Relaxed structures from a DFT study of P on Si's site next to a vacancy of C in SiC (P63mc)

They can include metastable forms and reference structures, such as a clean host or a free molecule. Learned potentials proposed many of the starting structures, and made any amorphous part.

A periodic cell (C199PSi199, charge -1), relaxed in DD-r2SCAN (15.1% exact exchange):
399
Lattice="15.3472 0 0 -7.6736 13.291 0 0 0 20.0951" pbc="T T T"
Si 3.07 0.011 -0.001
Si -1.489 2.628 0.021
Si 7.686 2.648 0.003
Si 10.77 2.641 0.012
Si 4.609 2.651 0
Si -3.056 5.306 0.006
Si 0.006 5.32 0.004
Si 3.074 5.317 0.003
Si 6.145 5.306 0
Si 9.219 5.303 0.002
Si -1.537 7.979 0
Si 1.537 7.977 0.002
Si 4.609 7.965 0.001
Si 10.744 7.967 -0.002
Si 0 10.635 0
Si 3.081 10.63 0.005
Si 6.151 10.615 0.001
Si -1.53 13.289 0.001
Si 1.56 13.284 0.007
Si 4.669 13.27 0.032
Si -7.505 13.207 0.06
C 9.147 10.629 1.849
C 2.972 0.027 1.863
C 6.114 0 1.884
C 7.681 2.65 1.886
C 10.78 2.643 1.896
C -1.475 2.667 1.924
C 1.514 2.712 1.908
C 4.592 2.662 1.883
C -3.065 5.32 1.889
C -0.002 5.342 1.889
C 3.069 5.327 1.885
C 6.138 5.304 1.884
C 9.217 5.302 1.886
C 7.668 7.943 1.878
C -1.546 7.991 1.884
C 1.53 7.985 1.886
C 4.593 7.955 1.884
C 10.73 7.985 1.881
C -3.1 10.649 1.875
C -0.012 10.639 1.883
C 3.068 10.631 1.888
C 6.11 10.564 1.879
C 1.558 13.286 1.89
C 4.706 13.266 1.912
Si -6.577 12.503 2.278
Si 12.324 1.744 2.532
P 0.049 1.776 2.54
Si 3.046 1.766 2.503
Si 6.129 1.771 2.508
Si 9.225 1.766 2.515
Si 4.598 4.429 2.511
Si 7.676 4.423 2.511
Si 10.755 4.422 2.516
Si -1.523 4.452 2.528
Si 1.533 4.468 2.521
Si -3.081 7.104 2.511
Si -0.01 7.111 2.514
Si 3.064 7.091 2.513
Si 6.133 7.076 2.509
Si 9.205 7.082 2.507
Si 4.594 9.726 2.511
Si 7.656 9.722 2.492
Si -4.656 9.787 2.494
Si -1.561 9.768 2.508
Si 1.527 9.758 2.513
Si -3.156 12.425 2.498
Si -0.009 12.411 2.511
Si 3.118 12.401 2.521
Si 6.292 12.309 2.597
C -6.207 12.445 4.338
C -0.009 1.828 4.406
C 3.053 1.79 4.395
C 6.13 1.778 4.399
C 9.207 1.775 4.405
C 12.283 1.773 4.419
C 4.597 4.436 4.403
C 7.669 4.431 4.402
C 10.741 4.433 4.406
C -1.544 4.455 4.412
C 1.528 4.454 4.409
C -3.084 7.105 4.402
C -0.011 7.105 4.405
C 3.06 7.096 4.405
C 6.13 7.087 4.402
C 9.2 7.09 4.4
C 4.59 9.742 4.406
C 7.652 9.745 4.391
C -4.632 9.768 4.388
C -1.553 9.762 4.399
C 1.523 9.756 4.404
C -3.103 12.419 4.39
C -0.016 12.413 4.401
C 3.06 12.408 4.41
C 6.1 12.389 4.476
Si 3.009 0.003 4.978
Si 6.112 0.004 5.011
Si 9.198 0.002 5.021
Si 15.325 0.007 5.019
Si -1.546 2.688 5.034
Si 1.535 2.686 5.029
Si 4.591 2.661 5.017
Si 7.667 2.659 5.02
Si 10.743 2.66 5.026
Si -3.081 5.335 5.025
Si -0.007 5.335 5.03
Si 3.066 5.328 5.026
Si 6.133 5.318 5.021
Si 9.203 5.321 5.021
Si -1.549 7.991 5.02
Si 1.527 7.985 5.024
Si 4.597 7.977 5.024
Si 7.664 7.982 5.016
Si 10.725 7.997 5.012
Si -3.097 10.649 5.008
Si -0.015 10.642 5.019
Si 3.063 10.636 5.024
Si 6.122 10.626 5.04
Si 9.173 10.68 4.973
Si 4.591 13.285 5.046
C 3.049 0.009 6.887
C 6.125 0.004 6.9
C 9.199 0.004 6.909
C 12.262 0.009 6.928
C 15.331 0.022 6.913
C -1.543 2.671 6.916
C 1.528 2.67 6.912
C 4.596 2.663 6.904
C 7.667 2.661 6.906
C 10.737 2.663 6.912
C -0.007 5.328 6.913
C 3.064 5.323 6.911
C 6.134 5.319 6.908
C 9.202 5.32 6.907
C 12.269 5.327 6.91
C -1.544 7.984 6.906
C 1.528 7.982 6.91
C 4.598 7.976 6.911
C 7.665 7.978 6.905
C 10.732 7.986 6.901
C -3.084 10.642 6.898
C -0.01 10.639 6.906
C 3.062 10.637 6.911
C 6.129 10.628 6.924
C 9.191 10.649 6.884
Si 1.524 0.893 7.531
Si 4.586 0.887 7.521
Si 7.662 0.888 7.531
Si 10.732 0.892 7.544
Si 13.801 0.895 7.542
Si 3.065 3.55 7.536
Si 6.132 3.546 7.533
Si 9.202 3.548 7.535
Si -0.006 3.554 7.539
Si 12.269 3.554 7.54
Si -1.543 6.213 7.537
Si 1.53 6.21 7.538
Si 4.6 6.206 7.537
Si 7.669 6.207 7.533
Si 10.734 6.214 7.533
Si -3.081 8.872 7.529
Si -0.008 8.868 7.534
Si 3.064 8.865 7.537
Si 6.134 8.862 7.541
Si 9.197 8.877 7.521
Si -4.623 11.53 7.518
Si -1.548 11.524 7.528
Si 1.526 11.523 7.535
Si 4.597 11.523 7.541
Si 7.664 11.531 7.528
C 1.53 0.892 9.425
C 4.598 0.888 9.418
C 7.668 0.888 9.424
C 10.735 0.891 9.434
C 13.805 0.893 9.433
C -0.005 3.55 9.43
C 3.066 3.548 9.427
C 6.136 3.546 9.425
C 9.204 3.547 9.427
C 12.272 3.55 9.43
C -1.54 6.208 9.428
C 1.531 6.207 9.429
C 4.602 6.204 9.427
C 7.671 6.204 9.425
C 10.738 6.207 9.425
C -3.075 8.865 9.421
C -0.004 8.865 9.426
C 3.066 8.864 9.429
C 6.135 8.86 9.431
C 9.203 8.867 9.418
C -4.611 11.524 9.416
C -1.541 11.522 9.421
C 1.53 11.522 9.427
C 4.599 11.522 9.432
C 7.668 11.525 9.423
Si 3.064 0.003 10.04
Si 6.133 0.003 10.042
Si 9.203 0.003 10.05
Si 15.343 0.005 10.045
Si 1.531 2.661 10.046
Si 4.601 2.659 10.043
Si 7.67 2.659 10.046
Si -0.004 5.321 10.048
Si 3.067 5.319 10.047
Si 6.137 5.317 10.046
Si 9.205 5.319 10.046
Si 12.273 5.321 10.048
Si -1.54 7.98 10.045
Si 1.531 7.979 10.048
Si 4.601 7.976 10.048
Si 7.672 7.977 10.044
Si 10.737 7.98 10.042
Si -3.077 10.638 10.039
Si -0.006 10.637 10.045
Si 3.065 10.636 10.049
Si 6.136 10.636 10.046
Si 9.203 10.638 10.04
Si 12.272 0.004 10.051
Si 10.739 2.661 10.052
Si 13.808 2.663 10.051
C 0 0.001 11.929
C 3.07 0 11.926
C 6.139 0.001 11.928
C 9.208 0 11.935
C 12.277 0.001 11.935
C -1.536 2.66 11.935
C 1.534 2.66 11.93
C 4.605 2.658 11.928
C 7.675 2.658 11.932
C 10.744 2.659 11.936
C -3.07 5.317 11.934
C -0.002 5.318 11.933
C 3.069 5.317 11.93
C 6.139 5.315 11.93
C 9.209 5.315 11.932
C -4.605 7.974 11.927
C -1.536 7.976 11.93
C 1.533 7.976 11.932
C 4.603 7.974 11.931
C 7.674 7.973 11.929
C -6.139 10.633 11.925
C -3.07 10.634 11.925
C -0.001 10.634 11.931
C 3.068 10.634 11.933
C 6.138 10.633 11.93
Si 0 1.772 12.56
Si 3.07 1.772 12.556
Si 6.139 1.772 12.559
Si 9.21 1.772 12.564
Si 12.279 1.772 12.567
Si -1.534 4.429 12.565
Si 1.535 4.432 12.558
Si 4.604 4.43 12.559
Si 7.675 4.429 12.561
Si 10.744 4.43 12.564
Si -3.07 7.088 12.56
Si -0.001 7.09 12.561
Si 3.069 7.089 12.56
Si 6.139 7.088 12.558
Si 9.209 7.088 12.559
Si -4.604 9.746 12.554
Si -1.536 9.748 12.558
Si 1.534 9.748 12.561
Si 4.603 9.746 12.558
Si 7.674 9.746 12.556
Si -6.138 12.404 12.555
Si -3.069 12.405 12.555
Si 0 12.406 12.561
Si 3.071 12.406 12.566
Si 6.14 12.405 12.56
C 0.005 1.769 14.448
C 3.074 1.771 14.445
C 6.143 1.771 14.45
C 1.538 4.432 14.445
C 4.607 4.428 14.448
C 3.071 7.087 14.45
C 6.141 7.085 14.447
C 9.212 7.083 14.448
C -4.598 9.741 14.442
C -1.531 9.745 14.448
C 4.605 9.742 14.445
C 7.677 9.742 14.444
C -6.133 12.401 14.442
C -3.062 12.402 14.443
C 6.144 12.401 14.448
C 9.215 1.77 14.455
C 12.285 1.768 14.458
C -1.53 4.424 14.457
C 7.678 4.427 14.451
C 10.748 4.426 14.455
C -3.065 7.083 14.45
C 0.002 7.087 14.451
C 1.538 9.746 14.451
C 0.007 12.404 14.452
C 3.078 12.404 14.457
Si -1.526 2.649 15.083
Si 1.539 2.66 15.065
Si 4.607 2.656 15.071
Si 7.679 2.655 15.075
Si 10.751 2.653 15.081
Si -3.064 5.31 15.077
Si 0.004 5.315 15.074
Si 3.072 5.314 15.071
Si 6.142 5.313 15.071
Si 9.213 5.312 15.074
Si -4.599 7.97 15.069
Si -1.532 7.973 15.072
Si 1.537 7.973 15.073
Si 4.607 7.972 15.07
Si 7.677 7.97 15.068
Si -6.132 10.627 15.064
Si -3.066 10.631 15.069
Si 0.004 10.632 15.073
Si 3.075 10.63 15.075
Si 6.14 10.627 15.065
Si -7.666 13.286 15.07
Si -4.597 13.286 15.064
Si -1.529 13.289 15.071
Si 1.543 13.289 15.079
Si 4.618 13.288 15.085
C 1.542 2.664 16.939
C -4.596 7.964 16.95
C 7.678 7.964 16.949
C -6.128 10.62 16.938
C 6.139 10.621 16.939
C -7.654 13.279 16.945
C -4.59 13.285 16.938
C -1.518 2.642 16.972
C 10.758 2.649 16.967
C 4.61 2.655 16.954
C 7.683 2.653 16.959
C -3.059 5.305 16.962
C 0.006 5.314 16.957
C 3.074 5.313 16.956
C 6.144 5.31 16.954
C 9.217 5.307 16.957
C -1.53 7.972 16.955
C 1.539 7.973 16.956
C 4.608 7.968 16.953
C -3.064 10.629 16.951
C 0.006 10.631 16.956
C 3.077 10.629 16.958
C -1.524 13.288 16.953
C 1.551 13.288 16.963
C 4.629 13.285 16.972
Si 1.554 0.889 17.562
Si 4.612 0.881 17.583
Si 7.686 0.879 17.59
Si 10.767 0.875 17.602
Si 13.854 0.864 17.621
Si 0.012 3.541 17.587
Si 3.073 3.54 17.585
Si 6.146 3.538 17.586
Si 9.221 3.534 17.591
Si 12.297 3.53 17.6
Si -1.528 6.2 17.587
Si 1.541 6.201 17.586
Si 4.61 6.197 17.584
Si 7.68 6.194 17.584
Si 10.752 6.193 17.587
Si 9.215 8.85 17.577
Si -3.067 8.858 17.583
Si 0.004 8.859 17.585
Si 3.076 8.857 17.586
Si 6.145 8.853 17.581
Si -4.603 11.516 17.579
Si -1.531 11.516 17.584
Si 1.543 11.514 17.589
Si 4.617 11.51 17.591
Si 7.68 11.499 17.566
C 1.586 0.913 19.415
C 7.678 11.465 19.42
C 13.897 0.846 19.537
C 4.621 0.883 19.467
C 7.693 0.877 19.479
C 10.785 0.868 19.493
C 0.015 3.548 19.478
C 3.075 3.546 19.481
C 6.149 3.535 19.475
C 9.228 3.529 19.481
C 12.311 3.523 19.496
C -1.529 6.203 19.477
C 1.54 6.204 19.476
C 4.61 6.194 19.473
C 7.682 6.185 19.471
C 10.756 6.187 19.476
C 6.142 8.841 19.468
C 9.216 8.833 19.458
C -3.07 8.86 19.471
C 0.002 8.861 19.474
C 3.075 8.856 19.475
C -4.612 11.519 19.465
C -1.535 11.517 19.472
C 1.543 11.513 19.477
C 4.618 11.506 19.478
Si 1.541 2.652 20.091
Si 7.679 7.958 20.091
Si -3.082 10.638 20.09
Si 9.197 10.61 20.082

A periodic cell (C199PSi199, charge +1), relaxed in r2SCAN:
399
Lattice="15.3893 0 0 -7.6947 13.3275 0 0 0 20.1545" pbc="T T T"
Si 6.156 0 0
Si 9.233 0 0
Si 7.694 2.666 -0.001
Si 6.157 5.332 -0.001
Si 9.232 5.332 -0.001
Si -4.618 7.997 -0.001
Si 4.618 7.997 -0.001
Si 7.694 7.997 -0.001
Si -6.156 10.661 -0.001
Si -3.078 10.662 -0.001
Si 0 10.663 0
Si 3.078 10.662 -0.001
Si 6.155 10.661 -0.001
C 6.156 0 1.89
C 9.233 0 1.89
C 1.541 2.665 1.879
C 4.619 2.666 1.885
C 7.694 2.666 1.89
C 10.77 2.666 1.885
C 13.848 2.665 1.879
C 0 5.334 1.879
C 3.081 5.333 1.882
C 6.156 5.332 1.888
C 9.232 5.332 1.888
C 12.308 5.333 1.882
C -4.618 7.997 1.888
C -1.541 7.999 1.885
C 1.54 7.999 1.885
C 4.617 7.997 1.888
C 7.694 7.997 1.889
C -6.156 10.661 1.888
C -3.078 10.662 1.89
C 0 10.662 1.89
C 3.078 10.662 1.89
C 6.155 10.661 1.888
C -4.616 13.325 1.885
C 4.616 13.325 1.885
C 7.694 13.324 1.882
Si 0 1.774 2.498
Si 3.082 1.775 2.506
Si 6.156 1.777 2.518
Si 9.233 1.777 2.518
Si 12.307 1.775 2.506
Si -1.542 4.444 2.498
Si 1.541 4.444 2.498
Si 4.618 4.443 2.514
Si 7.694 4.443 2.518
Si 10.771 4.443 2.514
Si -3.079 7.109 2.514
Si 0 7.113 2.506
Si 3.078 7.109 2.514
Si 6.156 7.108 2.517
Si 9.233 7.108 2.517
Si -4.617 9.774 2.518
Si -1.54 9.774 2.518
Si 1.539 9.774 2.518
Si 4.617 9.774 2.518
Si 7.694 9.773 2.517
Si -6.156 12.438 2.514
Si -3.078 12.439 2.518
Si 0 12.439 2.52
Si 3.078 12.439 2.518
Si 6.155 12.438 2.514
C 0 1.773 4.389
C 3.082 1.774 4.399
C 6.155 1.778 4.417
C 9.234 1.778 4.417
C 12.306 1.774 4.398
C -1.543 4.445 4.389
C 1.542 4.445 4.389
C 4.617 4.443 4.412
C 7.694 4.443 4.415
C 10.772 4.443 4.412
C -3.078 7.108 4.412
C 0 7.114 4.399
C 3.078 7.108 4.412
C 6.155 7.108 4.414
C 9.233 7.108 4.414
C -4.617 9.774 4.415
C -1.54 9.773 4.417
C 1.539 9.773 4.417
C 4.617 9.774 4.415
C 7.694 9.774 4.414
C -6.156 12.439 4.412
C -3.079 12.439 4.417
C 0 12.439 4.417
C 3.079 12.439 4.417
C 6.155 12.439 4.412
Si 0 0.001 5.025
Si 3.075 0.003 5.03
Si 6.155 0.001 5.037
Si 9.234 0.001 5.037
Si 12.313 0.003 5.03
Si -1.54 2.666 4.985
Si 1.539 2.666 4.985
Si 4.613 2.666 5.03
Si 7.694 2.667 5.037
Si 10.775 2.666 5.03
Si -3.078 5.331 5.025
Si 0 5.331 4.985
Si 3.077 5.331 5.025
Si 6.155 5.332 5.034
Si 9.233 5.332 5.034
Si -4.618 7.996 5.035
Si -1.538 7.994 5.03
Si 1.538 7.994 5.03
Si 4.617 7.996 5.034
Si 7.694 7.997 5.036
Si -6.157 10.662 5.035
Si -3.079 10.662 5.037
Si 0 10.661 5.037
Si 3.079 10.662 5.037
Si 6.156 10.662 5.034
C 0 0.006 6.921
C 3.068 0.014 6.927
C 6.153 0.002 6.929
C 9.236 0.002 6.929
C 12.321 0.014 6.927
C -1.514 2.68 6.864
C 1.514 2.68 6.864
C 4.6 2.668 6.927
C 7.694 2.667 6.93
C 10.789 2.668 6.927
C -3.073 5.328 6.921
C 0 5.302 6.864
C 3.073 5.328 6.921
C 6.153 5.331 6.926
C 9.236 5.331 6.926
C -4.616 7.995 6.926
C -1.533 7.981 6.927
C 1.532 7.981 6.927
C 4.615 7.995 6.926
C 7.694 7.997 6.927
C -6.157 10.664 6.926
C -3.079 10.661 6.93
C 0 10.659 6.929
C 3.079 10.661 6.93
C 6.156 10.664 6.926
Si 1.524 0.905 7.546
Si 13.864 0.905 7.546
P 0 3.554 7.491
Si 3.056 3.558 7.546
Si 12.332 3.558 7.546
Si -1.532 6.199 7.546
Si 1.531 6.199 7.546
Si 4.612 0.891 7.555
Si 7.694 0.889 7.557
Si 10.777 0.891 7.555
Si 6.149 3.556 7.555
Si 9.24 3.556 7.554
Si 4.614 6.218 7.555
Si 7.694 6.219 7.556
Si 10.775 6.218 7.555
Si -3.076 8.879 7.555
Si 0 8.88 7.555
Si 3.076 8.879 7.555
Si 6.155 8.885 7.556
Si 9.234 8.885 7.556
Si -4.622 11.556 7.555
Si -1.54 11.55 7.557
Si 1.539 11.55 7.557
Si 4.621 11.556 7.554
Si 7.694 11.553 7.555
C 1.505 0.934 9.45
C 4.61 0.892 9.453
C 7.694 0.889 9.453
C 10.779 0.892 9.452
C 13.884 0.935 9.45
C 3.021 3.56 9.45
C 6.141 3.555 9.453
C 9.247 3.555 9.453
C 12.368 3.56 9.45
C -1.516 6.168 9.45
C 1.516 6.168 9.45
C 4.609 6.215 9.454
C 7.694 6.218 9.453
C 10.78 6.215 9.454
C -3.071 8.873 9.453
C 0 8.878 9.452
C 3.071 8.873 9.453
C 6.154 8.886 9.453
C 9.235 8.886 9.453
C -4.625 11.563 9.453
C -1.54 11.551 9.453
C 1.539 11.551 9.453
C 4.624 11.563 9.453
C 7.694 11.559 9.454
Si 0 0.003 10.085
Si 3.075 0.017 10.083
Si 6.155 0 10.077
Si 9.234 0 10.077
Si 12.314 0.017 10.083
Si 4.6 2.659 10.083
Si 7.694 2.663 10.078
Si 10.788 2.659 10.083
Si -3.076 5.33 10.085
Si 3.075 5.33 10.085
Si 6.153 5.332 10.078
Si 9.236 5.332 10.078
Si -4.617 7.994 10.078
Si -1.526 7.986 10.083
Si 1.525 7.986 10.083
Si 4.616 7.994 10.078
Si 7.694 7.997 10.077
Si -6.158 10.664 10.078
Si -3.076 10.663 10.078
Si 0 10.662 10.077
Si 3.076 10.663 10.078
Si 6.157 10.664 10.078
Si -1.518 2.678 10.163
Si 1.518 2.677 10.163
Si 0 5.307 10.163
C 0 0.004 11.972
C 3.073 0.005 11.968
C 6.154 0.001 11.965
C 9.235 0.001 11.965
C 12.316 0.005 11.968
C -1.539 2.666 12.017
C 1.539 2.666 12.017
C 4.61 2.667 11.968
C 7.694 2.667 11.964
C 10.779 2.667 11.968
C -3.075 5.329 11.972
C 0 5.331 12.017
C 3.074 5.329 11.972
C 6.154 5.331 11.966
C 9.235 5.331 11.966
C -4.616 7.996 11.966
C -1.537 7.991 11.968
C 1.537 7.991 11.968
C 4.616 7.996 11.966
C 7.694 7.997 11.965
C -6.157 10.663 11.966
C -3.079 10.662 11.964
C 0 10.661 11.965
C 3.079 10.662 11.964
C 6.156 10.663 11.966
Si 0 1.768 12.636
Si 3.087 1.772 12.618
Si 6.156 1.777 12.597
Si 9.233 1.778 12.597
Si 12.302 1.772 12.618
Si -1.547 4.447 12.636
Si 1.547 4.447 12.636
Si 4.618 4.444 12.603
Si 7.694 4.444 12.598
Si 10.771 4.444 12.603
Si -3.08 7.109 12.603
Si 0 7.119 12.618
Si 3.08 7.109 12.603
Si 6.156 7.109 12.599
Si 9.233 7.109 12.599
Si -4.618 9.773 12.598
Si -1.54 9.774 12.597
Si 1.539 9.774 12.597
Si 4.618 9.773 12.598
Si 7.694 9.773 12.599
Si -6.157 12.437 12.603
Si -3.078 12.438 12.597
Si 0 12.439 12.597
Si 3.077 12.438 12.597
Si 6.156 12.437 12.603
C 0 1.775 14.515
C 3.081 1.775 14.505
C 6.155 1.778 14.491
C 9.233 1.778 14.491
C 12.308 1.775 14.505
C -1.541 4.444 14.515
C 1.541 4.444 14.515
C 4.617 4.443 14.495
C 7.694 4.443 14.492
C 10.772 4.443 14.495
C -3.078 7.108 14.495
C 0 7.112 14.505
C 3.078 7.108 14.495
C 6.156 7.108 14.492
C 9.233 7.108 14.492
C -4.617 9.774 14.492
C -1.54 9.773 14.491
C 1.539 9.773 14.491
C 4.617 9.774 14.492
C 7.694 9.774 14.492
C -6.156 12.439 14.495
C -3.079 12.439 14.491
C 0 12.439 14.49
C 3.078 12.439 14.491
C 6.155 12.439 14.495
Si 6.156 0 15.116
Si 9.233 0 15.116
Si 1.542 2.664 15.132
Si 4.62 2.666 15.122
Si 7.694 2.666 15.116
Si 10.769 2.666 15.122
Si 13.847 2.664 15.132
Si 0 5.335 15.132
Si 3.082 5.334 15.127
Si 6.157 5.332 15.118
Si 9.232 5.332 15.118
Si 12.307 5.334 15.127
Si -4.618 7.997 15.118
Si -1.541 8 15.122
Si 1.541 8 15.122
Si 4.618 7.997 15.118
Si 7.694 7.997 15.117
Si -6.156 10.661 15.118
Si -3.079 10.662 15.116
Si 0 10.662 15.116
Si 3.078 10.662 15.116
Si 6.156 10.661 15.118
Si -4.616 13.324 15.122
Si 4.615 13.324 15.122
Si 7.694 13.323 15.127
C 6.156 0 17.004
C 9.233 0 17.004
C 1.54 2.665 17.013
C 4.618 2.666 17.007
C 7.694 2.665 17.004
C 10.77 2.666 17.007
C 13.849 2.665 17.013
C 0 5.333 17.013
C 3.08 5.333 17.01
C 6.156 5.332 17.005
C 9.233 5.332 17.005
C 12.309 5.333 17.01
C -4.618 7.997 17.005
C -1.54 7.998 17.007
C 1.54 7.998 17.007
C 4.617 7.997 17.005
C 7.694 7.997 17.005
C -6.156 10.661 17.005
C -3.078 10.662 17.004
C 0 10.662 17.004
C 3.077 10.662 17.004
C 6.155 10.661 17.005
C -4.616 13.326 17.007
C 4.616 13.326 17.007
C 7.694 13.325 17.01
Si 1.539 0.886 17.639
Si 4.618 0.888 17.637
Si 7.694 0.889 17.635
Si 10.771 0.888 17.637
Si 13.849 0.886 17.638
Si 0 3.554 17.639
Si 3.08 3.555 17.639
Si 6.157 3.555 17.637
Si 9.232 3.555 17.637
Si 12.309 3.555 17.639
Si -1.541 6.222 17.639
Si 1.541 6.222 17.639
Si 4.619 6.221 17.637
Si 7.694 6.22 17.636
Si 10.77 6.221 17.637
Si -3.08 8.886 17.637
Si 0 8.887 17.637
Si 3.079 8.886 17.637
Si 6.156 8.885 17.636
Si 9.233 8.885 17.636
Si -4.617 11.549 17.637
Si 4.616 11.549 17.637
Si 7.694 11.548 17.637
Si -1.539 11.551 17.635
Si 1.539 11.551 17.635
C 1.539 0.887 19.53
C 4.617 0.888 19.531
C 7.694 0.889 19.531
C 10.771 0.888 19.531
C 13.85 0.887 19.53
C 0 3.554 19.53
C 3.08 3.555 19.53
C 6.157 3.555 19.53
C 9.232 3.555 19.53
C 12.309 3.555 19.53
C -1.541 6.221 19.53
C 1.54 6.221 19.53
C 4.619 6.221 19.53
C 7.694 6.22 19.531
C 10.77 6.221 19.53
C -3.08 8.886 19.53
C 0 8.886 19.531
C 3.079 8.886 19.53
C 6.156 8.885 19.531
C 9.233 8.885 19.531
C -4.617 11.549 19.53
C 4.616 11.549 19.53
C 7.694 11.548 19.53
C -1.539 11.551 19.531
C 1.539 11.551 19.531
Si 1.54 2.665 20.147
Si 13.849 2.665 20.147
Si 0 5.333 20.147
Si 3.08 5.333 20.149
Si 12.308 5.333 20.149
Si 7.694 13.325 20.149
Si 4.619 2.666 20.151
Si 10.77 2.666 20.151
Si -1.541 7.999 20.151
Si 1.54 7.999 20.151
Si -4.616 13.326 20.151
Si 4.616 13.326 20.151
